Relaxed surfaces of B4S4As3 (P312)

Miller indices refer to the conventional cell with roughly a = 6.1 Å, c = 12.2 Å. A slab's termination, or an adsorbate's site, needn't be the most stable one. Unless it was free, the lattice is the bulk crystal's, which may come from another functional.

A (0001) slab (6 As, 8 B and 8 S atoms), relaxed in r2SCAN+rVV10 with the first 8 atoms held:
22
Lattice="6.0921 0 0 -3.0461 5.276 0 0 0 22.4118" pbc="T T F"
S 1.525 0.876 12.057
S 4.571 0.883 12.057
S 0 3.517 12.052
S 3.042 3.517 12.057
B 0 0 12.9
B -1.522 2.639 12.9
B 1.522 2.638 12.9
B 0.001 5.275 12.9
As 2.03 0.002 6.914
As 5.076 1.757 6.914
As 2.033 3.517 6.914
As 1.014 1.761 8.297
As -2.028 3.517 8.297
As 1.014 5.273 8.297
B 0 0 14.625
B -1.523 2.639 14.624
B 1.522 2.637 14.624
B 0.001 5.275 14.624
S 1.524 0.879 15.467
S 4.569 0.88 15.467
S 0 3.517 15.468
S 3.045 3.517 15.467

A (11-23) slab (30 As, 40 B and 40 S atoms), relaxed in r2SCAN+rVV10:
110
Lattice="10.5519 0 0 -5.276 15.2899 0 0 0 25.6924" pbc="T T F"
S 0.951 0.758 7.049
S 3.451 2.714 7.018
S 8.815 2.745 6.975
S 6.205 0.84 7.165
B 2.713 1.009 7.348
As -1.93 10.532 7.291
As 1.61 10.512 7.329
As 5.097 10.527 7.373
B -0.068 2.392 7.768
B 5.152 2.409 7.787
B 7.846 1.395 7.852
S 0.895 3.948 8.192
S 6.138 3.954 8.192
As 3.309 9.273 8.488
As 6.862 9.345 8.518
As -0.209 9.358 8.488
B 7.861 3.224 8.701
B -0.069 1.12 8.803
B 5.146 1.14 8.821
B 2.651 3.272 8.758
S 3.443 0.33 8.946
S 8.819 0.266 8.989
S 3.521 4.886 9.392
S 8.793 4.873 9.38
As -3.211 11.544 9.536
As 0.333 11.546 9.545
As 3.841 11.464 9.551
B 2.651 1.927 9.848
B 7.854 1.879 9.791
B 0.003 4.228 9.926
B 5.28 4.234 9.942
S 0.903 1.241 10.404
S 6.133 1.233 10.413
S 0.874 5.836 10.582
S 6.154 5.838 10.585
B 0.003 2.879 11.017
B 5.28 2.889 11.033
B 2.635 5.174 11.111
B 7.916 5.173 11.1
As 1.941 10.945 11.296
As -1.527 11.021 11.255
As 5.517 10.97 11.295
S 8.791 2.209 11.526
S 3.523 2.214 11.556
S -1.759 6.789 11.765
S 3.512 6.787 11.765
As 5.385 13.302 12.031
As -1.599 13.369 12.003
As 1.923 13.279 12.051
B 2.633 3.83 12.194
B 7.916 3.828 12.183
B -0.008 6.125 12.295
B 5.272 6.125 12.295
S 0.868 3.179 12.729
S 6.161 3.187 12.731
S 0.867 7.73 12.945
S 6.16 7.725 12.941
B -0.008 4.785 13.377
B 5.272 4.785 13.376
B 2.633 7.079 13.479
B 7.915 7.082 13.489
As -3.359 12.955 13.678
As 0.127 12.961 13.718
As 3.666 12.88 13.752
S 3.512 4.123 13.907
S 8.793 4.122 13.908
S -1.762 8.699 14.15
S 3.523 8.696 14.119
As 5.502 0.014 14.456
As 3.716 15.226 14.468
As -3.289 15.287 14.454
B 2.635 5.735 14.561
B 7.915 5.737 14.571
B 5.28 8.021 14.64
B 0.003 8.031 14.657
S 0.874 5.073 15.09
S 6.154 5.071 15.087
S 0.903 9.668 15.272
S 6.132 9.676 15.263
B 0.004 6.681 15.747
B 5.28 6.674 15.73
B 2.65 8.981 15.827
B -2.698 9.03 15.884
As -4.936 14.719 16.197
As 2.069 14.729 16.226
As -1.454 14.756 16.163
S -1.759 6.037 16.292
S 3.522 6.022 16.28
S -1.733 10.641 16.688
S 3.442 10.575 16.735
B 2.651 7.634 16.915
B -0.069 9.786 16.873
B 5.145 9.766 16.856
B 7.861 7.681 16.973
As -0.203 1.618 17.231
As 3.329 1.64 17.223
As 6.836 1.666 17.264
S 0.895 6.958 17.481
S 6.137 6.951 17.481
B -2.705 9.51 17.824
B -0.067 8.514 17.908
B 5.151 8.495 17.888
B 2.713 9.896 18.332
As 1.598 0.421 18.389
As 8.613 0.416 18.389
As 5.115 0.512 18.459
S 6.205 10.063 18.511
S 0.948 10.146 18.627
S -1.737 8.159 18.699
S 3.45 8.19 18.656

A (11-23) slab (30 As, 40 B and 40 S atoms), relaxed in r2SCAN+rVV10:
110
Lattice="10.5519 0 0 -5.276 15.2899 0 0 0 25.6924" pbc="T T F"
S 3.453 2.714 7.03
S 8.81 2.743 6.989
S 0.94 0.763 7.075
S 6.202 0.838 7.18
As 1.634 10.523 7.273
As 5.133 10.498 7.274
As -1.907 10.561 7.279
B 2.707 1.018 7.377
B 7.848 1.377 7.846
B -0.067 2.393 7.784
B 5.152 2.412 7.804
S 0.897 3.948 8.204
S 6.14 3.956 8.202
As 3.348 9.295 8.432
As 6.88 9.324 8.432
As -0.171 9.358 8.437
B 7.868 3.228 8.712
B -0.069 1.123 8.822
B 5.146 1.144 8.84
B 2.655 3.272 8.771
S 3.445 0.329 8.962
S 8.813 0.267 9.007
S 3.524 4.888 9.403
S 8.794 4.87 9.391
As -3.251 11.527 9.514
As 0.286 11.535 9.543
As 3.787 11.477 9.542
B 7.861 1.878 9.808
B 2.654 1.928 9.862
B 0.007 4.23 9.937
B 5.283 4.237 9.954
S 0.905 1.243 10.42
S 6.135 1.232 10.43
S 0.875 5.84 10.591
S 6.155 5.842 10.594
B 0.007 2.883 11.031
B 5.282 2.893 11.047
B 2.636 5.179 11.122
B 7.916 5.177 11.112
As -1.565 11.009 11.233
As 1.951 10.937 11.256
As 5.479 10.945 11.255
S 8.793 2.216 11.538
S 3.526 2.219 11.571
S -1.757 6.794 11.771
S 3.513 6.792 11.772
As 1.912 13.266 12.035
As 5.381 13.279 12.005
As -1.615 13.354 11.974
B 2.634 3.836 12.207
B 7.917 3.835 12.197
B -0.006 6.13 12.304
B 5.273 6.131 12.304
S 0.869 3.186 12.743
S 6.163 3.192 12.746
S 0.87 7.737 12.949
S 6.163 7.731 12.946
B -0.006 4.793 13.388
B 5.273 4.792 13.388
B 2.634 7.087 13.485
B 7.917 7.088 13.495
As -3.364 12.947 13.659
As 0.105 12.934 13.69
As 3.661 12.858 13.72
S 3.513 4.131 13.92
S 8.795 4.129 13.921
S 3.526 8.704 14.121
S -1.759 8.708 14.154
As -3.324 15.277 14.438
As 0.203 15.268 14.44
As 3.711 15.204 14.461
B 2.636 5.744 14.57
B 7.916 5.746 14.579
B 5.283 8.031 14.645
B 0.007 8.041 14.661
S 0.875 5.084 15.101
S 6.156 5.081 15.098
S 0.905 9.68 15.271
S 6.135 9.691 15.261
B 5.283 6.686 15.737
B 0.007 6.693 15.754
B 2.654 8.995 15.829
B -2.691 9.046 15.883
As -4.99 14.679 16.149
As -1.488 14.736 16.155
As 2.026 14.685 16.182
S 3.525 6.035 16.289
S -1.757 6.054 16.301
S 3.445 10.594 16.73
S -1.739 10.656 16.684
B 2.655 7.651 16.921
B -0.069 9.8 16.87
B 5.146 9.779 16.851
B 7.868 7.695 16.979
As -0.17 1.565 17.255
As 3.348 1.629 17.263
As 6.878 1.599 17.263
S 0.898 6.975 17.488
S 6.14 6.967 17.49
B -2.703 9.546 17.845
B -0.067 8.531 17.908
B 5.153 8.511 17.887
B 2.707 9.904 18.315
As 1.634 0.405 18.424
As 5.132 0.425 18.421
As 8.645 0.361 18.413
S 6.203 10.085 18.511
S 0.941 10.16 18.617
S -1.742 8.18 18.702
S 3.454 8.209 18.662

A (10-13) slab (24 As, 32 B and 32 S atoms), relaxed in r2SCAN+rVV10 with the first 32 atoms held:
88
Lattice="6.0921 0 0 3.0461 20.0199 0 0 0 26.6818" pbc="T T F"
B 3.046 3.863 11.534
B 6.091 3.862 11.534
S 1.521 5.072 11.663
S 4.568 5.077 11.659
B 1.522 0.721 11.786
B 4.57 0.723 11.785
As 2.031 10.834 11.92
As 7.107 13.075 11.938
S 4.571 18.833 12.198
S 7.617 18.838 12.195
As 5.076 9.445 12.997
As 4.061 11.683 13.016
B 1.522 1.778 13.148
B 4.571 1.777 13.149
S 3.05 2.988 13.277
S 6.092 2.992 13.281
B 3.046 18.656 13.401
B 6.093 18.655 13.402
S 3.042 16.749 13.812
S 6.092 16.747 13.808
As 2.031 8.055 14.073
As 7.109 10.293 14.092
B 3.046 19.712 14.764
B 6.091 19.711 14.765
S 1.521 0.905 14.89
S 4.567 0.9 14.894
B 4.57 16.571 15.016
B 7.614 16.57 15.016
As 5.077 6.663 15.151
As 4.061 8.904 15.168
S 4.571 14.667 15.425
S 7.617 14.662 15.429
S 1.525 9.534 6.508
S 4.571 9.321 6.613
B 2.973 8.514 7.073
B 6.169 8.514 7.073
S 3 5.318 7.43
S 6.141 5.317 7.43
As 6.086 18.531 7.675
As 7.88 16.945 7.83
B 2.441 7.149 7.94
B 6.701 7.148 7.939
B 4.571 4.967 8.529
B 1.524 4.827 8.586
As 5.035 15.248 8.805
S 4.569 3.028 8.938
As 4.253 17.579 8.924
S 1.523 2.938 8.959
As 8.127 13.679 9.754
B 4.571 6 9.903
S 2.997 7.144 9.859
S 6.146 7.145 9.856
As 7.116 15.928 9.931
B 1.524 5.894 9.969
B 3.05 2.817 10.151
B 6.087 2.815 10.153
S 3.054 0.908 10.591
S 6.084 0.902 10.583
As 5.069 12.259 10.828
As 4.036 14.506 10.936
As 2.053 5.219 16.128
As 7.119 7.467 16.257
B 4.57 17.622 16.382
B 7.613 17.622 16.383
S 3.046 18.83 16.501
S 6.091 18.837 16.507
B 3.047 14.468 16.623
B 6.092 14.469 16.623
S 3.043 12.529 17.007
S 6.086 12.532 17.011
As 5.057 3.793 17.139
As 4.05 6.04 17.323
B 3.046 15.529 18
B 6.091 15.53 18
B 4.564 12.522 18.141
B 7.612 12.522 18.138
S 4.569 16.746 18.118
S 7.615 16.745 18.119
As 1.826 2.139 18.159
As 1.051 4.471 18.255
As 4.293 2.791 19.248
As 6.085 1.215 19.432
B 4.566 13.543 19.463
B 7.613 13.543 19.461
S 4.566 11.709 19.818
S 7.612 11.71 19.816
S 3.044 14.638 19.76
S 6.09 14.638 19.76

A (10-12) slab (18 As, 24 B and 24 S atoms), relaxed in r2SCAN+rVV10 with the first 25 atoms held:
66
Lattice="6.0921 0 0 0 16.1746 0 0 0 25.5565" pbc="T T F"
As 1.015 15.609 10.619
B 0.001 5.195 10.939
B 3.046 5.196 10.939
As 2.031 13.411 11.05
S 0 3.406 11.718
S 3.042 3.41 11.722
S 1.521 7.712 11.949
S 4.568 7.717 11.944
As 4.061 14.461 11.954
B 3.046 6.502 12.063
B 6.091 6.502 12.064
As 5.076 12.264 12.382
B 1.522 3.474 12.938
B 4.57 3.475 12.937
As 1.017 13.314 13.286
S 1.525 1.687 13.723
S 4.571 1.691 13.719
As 2.031 11.117 13.714
S 0 5.997 13.949
S 3.05 5.993 13.946
B 1.522 4.782 14.062
B 4.571 4.781 14.063
As 4.061 12.167 14.618
B 0 1.754 14.937
B 3.047 1.753 14.938
S 1.525 11.048 5.999
S 4.571 10.854 6.142
B 0.079 10.161 6.758
B 2.971 10.161 6.758
As 5.638 0.102 6.861
S 0.049 7.101 7.755
S 3.001 7.102 7.755
B 0.607 8.999 7.886
B 2.444 9 7.886
As 1.672 15.993 8.243
As 0.412 1.893 8.26
As 4.408 0.614 8.892
B 4.571 6.975 8.904
B 1.525 6.856 8.987
S 1.525 5.092 9.737
S 4.57 5.165 9.7
As 5.114 14.548 9.729
S 0.054 9.381 9.759
S 2.998 9.381 9.762
B 4.571 8.267 10.041
B 1.525 8.182 10.129
As 5.087 9.974 15.107
S 3.043 16.1 15.708
S 6.086 16.104 15.711
S 1.522 4.276 15.945
S 4.566 4.269 15.942
As 1.019 11.003 15.949
B 3.044 3.065 16.076
B 6.091 3.066 16.076
As 1.708 8.745 16.747
B 1.519 0.159 16.815
B 4.564 0.161 16.817
As 5.693 7.504 17.406
As 4.462 9.597 17.492
B 1.52 1.417 17.9
B 4.565 1.418 17.901
S 3.042 2.549 17.984
S 6.089 2.549 17.984
S 1.52 15.86 18.633
S 4.566 15.859 18.633
As 0.523 9.26 18.809
